Relaxed structures from a DFT study of these cases:
- N on Si's site with added H near the interface of HfO2/SiO2 on Si0.75Ge0.25(001) strained to Si
- N on Si's site near the interface of HfO2/SiO2 on Si0.75Ge0.25(001) strained to Si

They can include metastable forms and reference structures, such as a clean host or a free molecule. Learned potentials proposed many of the starting structures, and made any amorphous part.

A periodic cell (Ge22H4Hf33NO130Si99, net moment 1 μB), relaxed in r2SCAN:
289
Lattice="10.8885 0 0 0 10.8885 0 1.0626 -0.3853 38.1647" pbc="T T T"
O 2.804 2.733 0.091
O 8.271 8.11 0.14
Si 4.012 3.826 0.242
Si 9.44 9.241 0.218
Si 1.552 1.72 0.332
Si 1.955 7.023 0.304
Si 4.021 9.361 0.295
Si 7.166 6.954 0.41
Si 7.456 1.772 0.5
Si 9.091 3.542 0.501
Si 0.197 8.097 1.517
Ge 2.772 0.024 1.554
Si 8.464 0.018 1.646
Si 5.626 2.729 1.635
Si 3.025 5.469 1.65
Ge 5.54 8.146 1.636
Ge 8.25 5.359 1.75
Ge 10.907 2.72 1.769
Si 4.23 1.331 2.965
Ge 1.507 4.174 3.005
Si 9.755 6.754 2.983
Si 1.469 9.486 2.984
Ge 6.966 9.58 2.979
Si 4.289 6.77 3.119
Si 9.713 1.263 3.183
Si 6.865 4.057 3.152
Si 5.55 -0.013 4.394
Ge 2.861 2.694 4.381
Si 8.293 2.677 4.443
Si 0.15 5.464 4.449
Ge 8.341 8.126 4.364
Si 2.86 8.156 4.378
Si 5.595 5.435 4.53
Si 0.196 10.806 4.477
Si 1.504 1.326 5.83
Si 6.909 1.329 5.756
Si 4.198 4.064 5.793
Si 9.684 4.058 5.801
Si 1.514 6.814 5.766
Si 6.985 6.796 5.844
Si 4.228 9.48 5.798
Si 9.68 9.488 5.787
Ge 8.274 -0.039 7.142
Si 2.896 -0.011 7.162
Ge 5.553 2.681 7.152
Si 11.005 2.681 7.212
Ge 2.842 5.43 7.173
Si 8.368 5.449 7.181
Si 5.588 8.117 7.222
Ge 11.012 8.111 7.172
Ge 6.951 4.097 8.53
Si 4.223 1.317 8.567
Si 9.59 1.334 8.579
Si 1.485 4.062 8.569
Si 4.252 6.705 8.612
Si 9.681 6.775 8.619
Ge 1.502 9.525 8.551
Si 6.947 9.493 8.581
Si 5.614 -0.004 9.931
Si 10.93 -0.044 9.895
Si 2.898 2.73 9.9
Ge 8.193 2.679 10.034
Si 5.586 5.325 10.03
Si 11.04 5.404 9.966
Ge 2.893 8.111 9.955
Si 8.298 8.146 9.961
Si 1.45 1.357 11.08
Si 9.619 4.089 11.298
Si 1.56 6.713 11.344
Si 6.928 6.778 11.302
Si 4.301 9.516 11.262
Si 9.59 9.557 11.368
Si 6.643 1.459 11.49
Si 4.405 3.765 11.454
N 5.293 2.385 12.314
Ge 2.864 0.08 12.428
Ge 11.027 2.667 12.525
Si 3.071 5.421 12.711
Ge 8.269 5.442 12.73
Si 11.038 8.135 12.668
Ge 5.669 8.201 12.736
Si 8.225 0.1 12.81
Si 4.351 1.508 13.644
Si 1.598 9.557 13.822
Ge 1.51 4.109 13.867
Si 9.771 1.36 14.081
Si 9.68 6.842 14.1
Si 4.248 6.926 14.184
Si 7.021 4.165 14.342
Ge 7.031 9.571 14.331
Si 2.745 2.572 15.078
Si 0.62 0.202 15.242
Si 5.037 10.611 15.154
Si 10.918 5.251 15.254
Si 3.282 8.858 15.274
Si 8.765 2.991 15.395
O 1.829 1.282 15.507
Si 5.836 5.843 15.514
Si 8.236 7.899 15.65
O 9.898 4.098 15.885
O 6.999 6.894 15.982
H 0.851 5.894 16.301
H 5.192 0.286 16.529
O 3.128 3.272 16.5
O 8.253 2.171 16.715
O 11.289 10.376 16.712
O 2.56 8.77 16.779
O 5.088 5.473 16.912
O 8.949 8.123 17.117
Si 1.345 9.428 17.656
Si 2.631 3.354 18.045
O 6.529 3.602 17.989
O 10.1 5.939 18.148
Si 7.896 2.75 18.183
O 1.113 3.976 18.178
Si 5.334 4.657 18.274
Si 9.854 7.532 18.337
O 11.286 8.282 18.3
O 2.689 1.872 18.662
O 9.26 3.508 18.674
O 3.858 4.164 18.761
Si 10.561 4.508 18.787
O 2 10.255 18.882
O 7.443 1.576 19.174
O 5.952 5.563 19.465
Si 2.104 0.775 19.677
O 9.084 7.77 19.775
O 0.608 1.307 20.05
O 6.696 10.105 20.145
Si 7.56 0.579 20.427
O 10.795 4.745 20.361
O 9.161 0.293 20.578
O 2.981 0.627 21.022
Si 6.411 5.194 20.974
Si 10.424 1.058 21.208
O 7.863 4.55 21.238
Si 9.237 8.01 21.375
Hf 6.026 8.822 21.468
O 5.314 4.16 21.613
O 6.406 6.673 21.664
O 7.12 1.222 21.832
O 3.286 5.774 21.82
O 10.394 8.981 21.753
Hf 9.764 4.489 21.965
O 4.175 8.248 22.039
O 10.058 2.439 22.056
O 9.358 6.597 22.224
O 7.887 8.581 22.194
O 2.871 3.162 22.333
O 1.576 7.712 22.308
Si 3.914 4.381 22.358
O 11.076 0.302 22.489
Si 3.041 7.201 22.526
O 5.424 10.289 22.739
Hf 3.173 1.055 22.944
O 11.319 4.829 23.301
Hf 0.722 9.251 23.285
O 2.614 9.975 23.438
Hf 7.609 6.645 23.479
Hf 6.602 0.86 23.71
O 4.924 1.969 23.749
O 1.615 1.827 23.896
O 3.861 4.618 24.014
O 6.495 5.023 23.979
Hf 10.457 1.555 24.11
O 8.885 4.876 24.098
O 8.432 1.993 24.175
O 3.371 7.223 24.203
O 5.907 7.628 24.194
Hf 1.87 3.841 24.335
Hf 4.462 9.206 24.284
O 11.484 7.839 24.816
Hf 10.449 6.043 24.89
O 8.748 7.459 24.942
O 10.656 10.615 24.887
Hf 5.065 5.939 25.143
O 6.239 10.153 25.058
O 3.736 0.346 25.223
Hf 7.529 3.62 25.17
O 11.017 3.085 25.415
O 1.398 5.49 25.627
O 6.601 1.68 25.713
Hf 4.562 2.207 25.889
O 2.736 3.019 26.06
O 5.61 4.022 26.085
Hf 2.176 7.325 26.169
O 3.734 8.781 26.188
O 6.715 6.28 26.485
O 3.778 6.031 26.665
O 8.621 9.77 26.681
O 9.803 5.997 26.763
Hf 6.837 -0.245 26.923
Hf 8.314 7.587 26.94
Hf 10.54 10.427 26.943
O 1.471 0.78 27.005
O 1.295 9.123 27.028
O 8.013 3.761 27.066
Hf 3.036 10.479 27.066
O 9.937 1.458 27.191
Hf 0.948 2.718 27.312
O 4.708 0.891 27.516
O 6.511 8.818 27.721
Hf 6.519 4.914 28.046
O 1.958 6.905 28.229
O 9.984 7.94 28.183
O 7.28 1.131 28.357
O 10.402 3.914 28.361
Hf 8.888 2.496 28.538
O 2.249 3.787 28.476
O 4.914 3.662 28.6
Hf 3.387 5.468 28.647
O 8.033 6.169 28.705
Hf 9.963 5.853 28.91
O 5.232 6.383 29.006
O 2.779 9.721 29.029
O 10.629 10.332 29.026
Hf 0.841 8.509 29.138
Hf 5.605 1.878 29.362
O 0.925 1.864 29.503
Hf 5.767 8.322 29.547
O 7.302 3.464 29.562
O 5.418 10.481 29.821
O 3.734 1.505 30.052
O 11.076 6.931 30.274
O 9.282 1.877 30.433
Hf 2.357 2.963 30.355
O 2.91 5.107 30.535
O 7.379 8.186 30.527
Hf 10.9 0.484 30.741
Hf 3.617 10.36 30.681
O 9.533 4.662 30.894
O 0.91 9.355 31.047
O 4.407 8.465 31.051
O 5.847 2.502 31.399
Hf 7.927 3.236 31.553
O 1.945 0.848 31.753
O 1.05 3.684 31.805
Si 10.57 4.496 32.112
Si 7.703 8.39 32.096
O 3.494 3.371 32.227
O 7.065 4.918 32.227
Hf 11.155 7.862 32.302
O 9.876 0.081 32.43
O 2.383 7.207 32.417
O 9.164 7.828 32.363
O 7.455 9.94 32.461
Hf 2.507 5.177 32.61
Si 4.825 2.594 32.672
O 7.8 1.693 32.782
O 11.226 5.805 32.781
O 6.492 7.579 32.914
O 3.205 9.828 32.86
O 4.253 1.107 33.037
Si 8.402 0.232 33.073
Si 2.739 0.466 33.144
O 4.711 5.933 33.088
Hf 4.043 7.942 33.122
O 9.745 3.574 33.208
Si 6.36 5.925 33.241
O 5.421 3.311 34.012
O 11.176 8.707 34.1
O 1.904 0.767 34.455
O 2.427 5.168 34.571
O 8.251 0.044 34.696
O 7.162 5.818 34.658
Si 9.957 3.414 34.872
O 3.402 7.578 34.978
O 11.484 2.868 35.212
O 8.765 2.485 35.409
O 9.615 4.892 35.416
O 9.236 7.444 35.402
O 3.464 2.518 35.486
Si 5.09 2.773 35.534
Si 10.735 8.112 35.526
Si 1.93 1.942 35.584
Si 8.464 6.035 35.616
Si 2.421 6.415 35.598
Si 7.782 1.216 35.705
O 6.17 1.539 35.652
O 11.801 6.947 35.875
O 5.42 3.748 36.803
O 10.788 9.173 36.788
O 1.823 1.242 37.041
O 2.814 5.828 37.068
O 7.844 5.948 37.114
O 8.09 0.747 37.211
H 10.643 3.592 37.344
H 5.734 9.551 37.253
O 3.965 7.881 37.987

A periodic cell (Ge22H4Hf33NO130Si99, charge +1), relaxed in r2SCAN:
289
Lattice="10.8885 0 0 0 10.8885 0 1.0626 -0.3853 38.1647" pbc="T T T"
O 2.88 2.796 0.115
Si 4.084 3.897 0.22
O 8.346 8.17 0.159
Si 9.51 9.307 0.195
Si 1.626 1.782 0.334
Si 2.035 7.095 0.289
Si 4.107 9.431 0.288
Si 7.239 7.012 0.402
Si 7.536 1.842 0.487
Si 9.182 3.613 0.487
Si 0.284 8.182 1.51
Ge 2.866 0.096 1.565
Si 8.552 0.095 1.642
Si 5.72 2.823 1.629
Si 3.11 5.546 1.644
Ge 5.626 8.22 1.644
Ge 8.345 5.427 1.746
Ge 0.101 2.795 1.778
Si 4.335 1.419 2.952
Ge 1.598 4.251 2.999
Si 9.847 6.833 2.967
Si 1.556 9.562 2.99
Ge 7.055 9.66 2.974
Si 4.373 6.845 3.119
Si 9.801 1.336 3.186
Si 6.964 4.142 3.16
Si 5.656 0.088 4.399
Ge 2.969 2.781 4.381
Si 0.245 5.548 4.447
Si 2.955 8.239 4.391
Ge 8.442 8.21 4.363
Si 0.293 0.002 4.49
Si 8.399 2.763 4.457
Si 5.697 5.53 4.54
Si 1.621 1.412 5.828
Si 7.023 1.417 5.772
Si 4.307 4.149 5.795
Si 9.801 4.142 5.812
Si 1.608 6.89 5.77
Si 4.325 9.591 5.79
Si 9.775 9.567 5.792
Si 7.082 6.904 5.853
Si 2.992 0.076 7.189
Ge 8.402 0.059 7.171
Si 0.28 2.785 7.225
Ge 5.652 2.76 7.171
Ge 2.96 5.523 7.183
Si 8.462 5.531 7.179
Ge 0.218 8.189 7.185
Si 5.707 8.278 7.224
Ge 7.055 4.178 8.532
Si 4.322 1.4 8.596
Si 9.78 1.418 8.569
Si 1.66 4.14 8.619
Si 4.36 6.866 8.563
Si 9.768 6.85 8.618
Ge 1.592 9.601 8.569
Si 7.04 9.657 8.637
Si 11.085 0.053 9.967
Si 5.702 0.167 10.047
Ge 8.371 2.75 9.982
Si 3.091 2.817 10.006
Si 0.277 5.488 9.956
Si 5.688 5.511 9.958
Ge 3.001 8.213 9.982
Si 8.403 8.261 9.953
Si 1.643 1.418 11.189
Si 9.754 4.155 11.258
Si 1.645 6.793 11.347
Si 7.029 6.893 11.268
Si 4.4 9.597 11.319
Si 9.667 9.64 11.386
Si 6.854 1.694 11.541
Si 4.64 4.017 11.465
N 5.957 3.085 12.366
Ge 3.04 0.15 12.634
Ge 11.052 2.645 12.557
Si 3.078 5.426 12.719
Ge 8.344 5.488 12.657
Si 11.117 8.209 12.666
Si 8.199 0.08 12.845
Ge 5.672 8.182 12.784
Si 6.824 3.946 13.768
Ge 1.554 4.047 13.892
Si 1.675 9.576 13.895
Si 9.755 6.862 14.025
Si 9.758 1.292 14.071
Si 4.215 6.871 14.2
Si 4.365 1.245 14.297
Ge 6.976 9.496 14.409
Si 8.549 2.923 15.179
Si 10.823 5.168 15.188
Si 0.539 0.151 15.311
Si 2.632 2.493 15.271
Si 5.809 5.593 15.33
Si 3.207 8.684 15.432
O 9.581 4.141 15.598
Si 8.216 7.722 15.598
Si 4.991 10.296 15.583
O 1.552 1.357 15.745
O 7.132 6.498 15.673
H 0.627 5.7 16.374
O 7.947 2.283 16.548
O 3.016 3.313 16.601
O 11.14 10.205 16.69
O 5.21 5.209 16.793
O 2.366 8.54 16.856
H 5.306 10.642 16.997
O 8.775 7.955 17.121
Si 1.191 9.316 17.7
Si 7.8 2.647 18.127
Si 2.543 3.375 18.149
O 1.012 3.947 18.22
O 9.963 5.856 18.177
O 6.383 3.416 18.251
Si 5.288 4.596 18.288
Si 9.688 7.437 18.379
O 11.099 8.231 18.38
O 9.193 3.393 18.55
O 2.645 1.89 18.753
O 3.769 4.25 18.783
Si 10.44 4.429 18.806
O 1.907 10.243 18.81
O 7.536 1.331 19
O 5.915 5.589 19.408
Si 2.019 0.73 19.679
O 8.921 7.699 19.803
O 11.401 1.238 20.032
O 6.641 10.008 20.114
Si 7.513 0.481 20.371
O 10.662 4.646 20.373
O 9.097 0.186 20.637
Si 6.364 5.17 20.925
O 2.884 0.526 21.017
Si 10.357 0.987 21.22
O 7.803 4.495 21.183
Si 9.156 7.958 21.396
Hf 5.972 8.758 21.465
O 5.255 4.14 21.55
O 7.014 1.197 21.726
O 6.37 6.63 21.651
O 10.343 8.907 21.733
O 3.218 5.723 21.811
Hf 9.664 4.416 22.001
O 4.121 8.192 22.024
O 9.998 2.373 22.055
O 9.283 6.54 22.232
O 7.827 8.547 22.23
O 2.833 3.105 22.297
Si 3.867 4.331 22.328
O 1.524 7.661 22.3
O 11.033 0.243 22.491
Si 2.988 7.149 22.521
O 5.364 10.248 22.711
Hf 3.118 0.999 22.93
O 11.261 4.778 23.29
Hf 0.67 9.197 23.275
O 2.562 9.919 23.436
Hf 7.551 6.609 23.496
Hf 6.554 0.829 23.643
O 4.875 1.925 23.711
O 1.568 1.788 23.879
O 3.821 4.561 23.989
O 6.443 4.974 23.965
Hf 10.414 1.507 24.117
O 8.382 1.95 24.133
O 8.831 4.83 24.101
O 3.323 7.173 24.195
O 5.851 7.586 24.188
Hf 1.822 3.802 24.316
Hf 4.416 9.168 24.275
O 11.438 7.797 24.812
Hf 10.407 6 24.883
O 8.711 7.422 24.937
O 10.62 10.572 24.889
O 6.202 10.131 25.019
Hf 5.011 5.888 25.133
O 3.691 0.309 25.198
Hf 7.473 3.572 25.164
O 10.978 3.044 25.407
O 1.359 5.451 25.609
O 6.555 1.647 25.67
Hf 4.516 2.169 25.853
O 2.694 2.986 26.044
O 5.56 3.981 26.083
Hf 2.134 7.289 26.16
O 3.694 8.746 26.174
O 6.68 6.246 26.468
O 3.737 5.996 26.659
O 8.585 9.744 26.664
O 9.773 5.97 26.76
Hf 6.804 -0.265 26.885
Hf 8.281 7.562 26.932
Hf 10.503 10.393 26.944
O 1.438 0.752 27.006
O 1.264 9.096 27.017
O 7.973 3.73 27.053
Hf 3.002 10.449 27.05
O 9.907 1.427 27.181
Hf 0.925 2.694 27.307
O 4.668 0.875 27.493
O 6.476 8.802 27.7
Hf 6.494 4.898 28.044
O 1.919 6.875 28.22
O 9.96 7.925 28.165
O 7.243 1.114 28.324
O 10.371 3.89 28.352
Hf 8.858 2.471 28.523
O 2.228 3.77 28.472
O 4.889 3.659 28.622
Hf 3.366 5.453 28.647
O 8.01 6.152 28.699
Hf 9.944 5.835 28.899
O 5.211 6.378 28.997
O 2.761 9.693 29.011
O 10.606 10.312 29.03
Hf 0.822 8.492 29.125
Hf 5.582 1.858 29.35
O 0.913 1.849 29.508
Hf 5.759 8.318 29.538
O 7.288 3.449 29.553
O 5.39 10.468 29.808
O 3.716 1.488 30.053
O 11.05 6.926 30.269
O 9.259 1.854 30.422
Hf 2.348 2.954 30.354
O 2.886 5.101 30.536
O 7.377 8.208 30.52
Hf 10.888 0.473 30.736
Hf 3.584 10.342 30.667
O 9.534 4.642 30.895
O 4.396 8.455 31.042
O 0.926 9.347 31.036
O 5.85 2.48 31.391
Hf 7.921 3.225 31.54
O 1.941 0.844 31.765
O 1.054 3.671 31.816
Si 10.574 4.488 32.111
Si 7.708 8.402 32.09
O 3.505 3.373 32.223
O 7.075 4.911 32.234
Hf 11.161 7.855 32.286
O 9.88 0.082 32.439
O 2.391 7.199 32.418
O 9.169 7.84 32.361
O 7.458 9.946 32.48
Hf 2.511 5.171 32.612
Si 4.832 2.588 32.666
O 7.81 1.703 32.8
O 11.231 5.801 32.775
O 6.499 7.58 32.904
O 3.212 9.828 32.858
Si 8.409 0.239 33.083
Si 2.748 0.466 33.148
O 4.258 1.114 33.059
O 4.726 5.932 33.102
Hf 4.056 7.941 33.104
O 9.761 3.577 33.222
Si 6.376 5.929 33.241
O 5.445 3.312 34
O 11.209 8.709 34.085
O 1.934 0.778 34.476
O 2.434 5.188 34.584
O 8.27 0.062 34.714
O 7.192 5.839 34.66
Si 9.985 3.434 34.876
O 3.422 7.606 34.974
O 11.512 2.883 35.23
O 8.798 2.508 35.435
O 9.646 4.912 35.427
O 9.27 7.472 35.41
O 3.496 2.548 35.503
Si 5.123 2.799 35.525
Si 10.772 8.136 35.515
Si 1.965 1.965 35.586
Si 8.498 6.061 35.609
Si 2.447 6.445 35.593
Si 7.813 1.241 35.714
O 6.201 1.568 35.68
O 11.832 6.979 35.906
O 5.464 3.799 36.781
O 10.831 9.222 36.766
O 1.878 1.284 37.063
O 2.872 5.885 37.073
O 7.893 5.997 37.124
O 8.131 0.786 37.231
H 10.759 3.682 37.347
H 5.824 9.626 37.253
O 4.057 7.947 37.984

A periodic cell (Ge22H4Hf33NO130Si99, charge +1), relaxed in r2SCAN:
289
Lattice="10.8885 0 0 0 10.8885 0 1.0626 -0.3853 38.1647" pbc="T T T"
O 2.837 2.767 0.119
Si 4.046 3.861 0.239
O 8.302 8.142 0.164
Si 9.473 9.272 0.213
Si 1.585 1.752 0.337
Si 1.991 7.057 0.301
Si 4.059 9.396 0.299
Si 7.198 6.982 0.411
Si 7.492 1.806 0.501
Si 9.13 3.576 0.503
Si 0.236 8.136 1.52
Ge 2.814 0.061 1.562
Si 5.669 2.774 1.643
Ge 5.578 8.181 1.643
Si 8.507 0.055 1.651
Si 3.065 5.508 1.653
Ge 0.055 2.755 1.776
Ge 8.29 5.392 1.753
Si 4.274 1.371 2.969
Ge 1.545 4.212 3.007
Si 9.793 6.791 2.983
Si 1.51 9.524 2.991
Ge 7.006 9.617 2.982
Si 4.327 6.81 3.127
Si 9.755 1.299 3.192
Si 6.912 4.101 3.167
Si 5.598 0.033 4.4
Ge 2.906 2.738 4.383
Si 2.905 8.201 4.39
Ge 8.383 8.164 4.366
Si 0.245 -0.04 4.489
Si 8.345 2.718 4.457
Si 0.19 5.503 4.452
Si 5.641 5.486 4.543
Si 1.559 1.369 5.843
Si 6.959 1.372 5.765
Si 4.245 4.106 5.796
Si 9.738 4.099 5.82
Si 1.554 6.852 5.766
Si 4.274 9.535 5.81
Si 9.723 9.526 5.788
Si 7.029 6.851 5.865
Ge 8.332 0.008 7.147
Si 2.949 0.04 7.189
Ge 5.595 2.721 7.156
Si 11.082 2.731 7.235
Ge 2.894 5.478 7.172
Si 8.402 5.48 7.195
Ge 11.053 8.148 7.171
Si 5.644 8.197 7.244
Ge 6.978 4.126 8.55
Si 4.281 1.374 8.6
Si 9.665 1.368 8.577
Si 1.574 4.114 8.6
Si 4.287 6.776 8.598
Si 9.718 6.812 8.612
Ge 1.541 9.563 8.55
Si 6.999 9.589 8.621
Si 10.999 0 9.912
Si 5.663 0.097 10.012
Ge 8.265 2.711 10.022
Si 2.994 2.78 9.971
Si 5.621 5.41 10.016
Si 11.092 5.449 9.957
Ge 2.94 8.168 9.961
Si 8.348 8.196 9.952
Si 1.524 1.396 11.111
Si 9.68 4.116 11.269
Si 1.587 6.766 11.328
Si 6.962 6.838 11.278
Si 4.353 9.559 11.28
Si 9.648 9.577 11.356
Si 4.445 3.958 11.532
Si 6.819 1.511 11.595
Ge 2.983 0.164 12.466
Ge 11.035 2.661 12.523
Ge 8.244 5.41 12.65
N 5.643 2.707 12.734
Ge 5.667 8.199 12.744
Si 11.087 8.174 12.652
Si 3.009 5.481 12.77
Si 8.278 0.015 12.863
Si 4.435 1.559 13.837
Si 1.659 9.607 13.825
Si 6.75 3.888 13.936
Ge 1.474 4.094 13.902
Si 9.675 6.841 14.009
Si 9.799 1.319 14.073
Si 4.219 6.961 14.205
Ge 7.003 9.498 14.381
Si 2.724 2.594 15.146
Si 8.564 2.883 15.234
Si 10.756 5.192 15.196
Si 0.63 0.205 15.257
Si 3.274 8.875 15.336
Si 5.067 10.592 15.284
Si 5.747 5.654 15.378
O 1.834 1.284 15.548
O 9.544 4.145 15.645
Si 8.19 7.726 15.596
O 7.114 6.494 15.701
H 0.601 5.75 16.343
O 3.1 3.294 16.55
O 8.059 2.159 16.6
H 5.277 0.211 16.67
O 11.241 10.356 16.693
O 5.106 5.354 16.839
O 2.497 8.741 16.798
O 8.802 7.956 17.098
Si 1.266 9.401 17.666
O 6.449 3.517 18.045
Si 7.833 2.68 18.127
Si 2.586 3.349 18.094
O 1.056 3.941 18.166
O 10.034 5.877 18.175
O 11.172 8.253 18.241
Si 5.299 4.625 18.272
Si 9.76 7.464 18.337
O 9.227 3.423 18.546
O 2.656 1.86 18.687
O 3.806 4.194 18.776
Si 10.496 4.438 18.79
O 1.917 10.238 18.878
O 7.457 1.464 19.092
O 5.933 5.565 19.424
Si 2.051 0.753 19.693
O 9.014 7.747 19.767
O 0.558 1.293 20.055
O 6.662 10.056 20.131
Si 7.529 0.53 20.404
O 10.724 4.636 20.358
O 9.127 0.248 20.586
Si 6.389 5.181 20.943
O 2.934 0.583 21.023
Si 10.38 1.026 21.22
O 7.835 4.514 21.186
Si 9.201 7.986 21.372
Hf 5.996 8.794 21.477
O 5.285 4.152 21.576
O 6.394 6.653 21.642
O 10.379 8.94 21.725
O 7.07 1.206 21.788
O 3.254 5.748 21.811
Hf 9.71 4.448 21.989
O 4.144 8.22 22.012
O 10.013 2.403 22.066
O 9.317 6.564 22.203
O 7.865 8.567 22.201
O 2.858 3.133 22.317
Si 3.893 4.358 22.344
O 1.549 7.683 22.303
O 11.036 0.268 22.493
Si 3.015 7.176 22.519
O 5.386 10.275 22.731
Hf 3.15 1.028 22.947
O 11.292 4.804 23.29
Hf 0.694 9.221 23.278
O 2.584 9.946 23.435
Hf 7.585 6.634 23.481
Hf 6.578 0.845 23.688
O 4.902 1.953 23.738
O 1.587 1.806 23.882
O 3.842 4.596 24
O 6.472 5.007 23.966
Hf 10.433 1.528 24.123
O 8.86 4.854 24.089
O 8.405 1.971 24.161
O 3.352 7.204 24.194
O 5.882 7.615 24.174
Hf 1.847 3.821 24.324
Hf 4.435 9.192 24.285
O 11.462 7.815 24.812
Hf 10.43 6.018 24.889
O 8.733 7.439 24.935
O 10.64 10.589 24.891
O 6.219 10.143 25.044
Hf 5.041 5.92 25.134
O 3.712 0.329 25.208
Hf 7.499 3.599 25.167
O 10.998 3.069 25.411
O 1.382 5.47 25.615
O 6.578 1.666 25.699
Hf 4.541 2.192 25.88
O 2.714 3.003 26.049
O 5.586 4.007 26.076
Hf 2.155 7.307 26.165
O 3.715 8.764 26.183
O 6.699 6.266 26.472
O 3.76 6.016 26.66
O 8.603 9.757 26.673
O 9.789 5.983 26.761
Hf 6.82 -0.256 26.912
Hf 8.3 7.576 26.936
Hf 10.521 10.41 26.947
O 1.455 0.768 27.007
O 1.28 9.109 27.023
O 7.993 3.748 27.058
Hf 3.018 10.464 27.062
O 9.922 1.444 27.184
Hf 0.937 2.707 27.312
O 4.688 0.879 27.506
O 6.497 8.806 27.714
Hf 6.507 4.908 28.044
O 1.938 6.889 28.224
O 9.973 7.933 28.174
O 7.263 1.123 28.344
O 10.387 3.904 28.358
Hf 8.874 2.484 28.533
O 2.241 3.776 28.475
O 4.905 3.655 28.601
Hf 3.376 5.46 28.647
O 8.022 6.164 28.7
Hf 9.954 5.845 28.907
O 5.222 6.378 29.001
O 2.769 9.708 29.022
O 10.618 10.323 29.03
Hf 0.832 8.501 29.134
Hf 5.595 1.87 29.36
O 0.919 1.857 29.507
Hf 5.765 8.318 29.546
O 7.296 3.46 29.558
O 5.405 10.472 29.815
O 3.727 1.497 30.055
O 11.063 6.93 30.274
O 9.27 1.867 30.429
Hf 2.353 2.958 30.358
O 2.901 5.104 30.535
O 7.38 8.196 30.53
Hf 10.895 0.479 30.742
Hf 3.602 10.35 30.675
O 9.534 4.654 30.898
O 4.402 8.459 31.049
O 0.919 9.352 31.044
O 5.85 2.494 31.399
Hf 7.925 3.232 31.549
O 1.944 0.849 31.762
O 1.053 3.68 31.813
Si 10.573 4.494 32.115
Si 7.706 8.397 32.099
O 3.501 3.374 32.229
O 7.071 4.915 32.237
Hf 11.158 7.861 32.298
O 9.879 0.083 32.438
O 2.388 7.205 32.421
O 9.167 7.836 32.369
O 7.457 9.944 32.476
Hf 2.511 5.176 32.613
Si 4.83 2.594 32.673
O 7.807 1.7 32.796
O 11.229 5.806 32.781
O 6.496 7.581 32.915
O 3.211 9.83 32.861
Si 8.406 0.238 33.082
Si 2.746 0.468 33.149
O 4.258 1.114 33.054
O 4.718 5.934 33.099
Hf 4.05 7.943 33.117
O 9.756 3.577 33.22
Si 6.368 5.928 33.246
O 5.432 3.315 34.012
O 11.194 8.707 34.099
O 1.922 0.775 34.469
O 2.43 5.178 34.581
O 8.263 0.055 34.71
O 7.177 5.829 34.665
Si 9.972 3.425 34.877
O 3.413 7.592 34.982
O 11.498 2.877 35.229
O 8.784 2.498 35.43
O 9.631 4.903 35.428
O 9.253 7.459 35.416
O 3.481 2.534 35.505
Si 5.108 2.787 35.535
Si 10.755 8.123 35.527
Si 1.948 1.954 35.589
Si 8.481 6.048 35.617
Si 2.435 6.43 35.599
Si 7.799 1.23 35.714
O 6.187 1.556 35.672
O 11.818 6.963 35.9
O 5.442 3.771 36.803
O 10.808 9.195 36.787
O 1.849 1.264 37.058
O 2.844 5.855 37.076
O 7.868 5.971 37.125
O 8.108 0.769 37.229
H 5.776 9.589 37.263
H 10.696 3.637 37.356
O 4.002 7.918 37.997
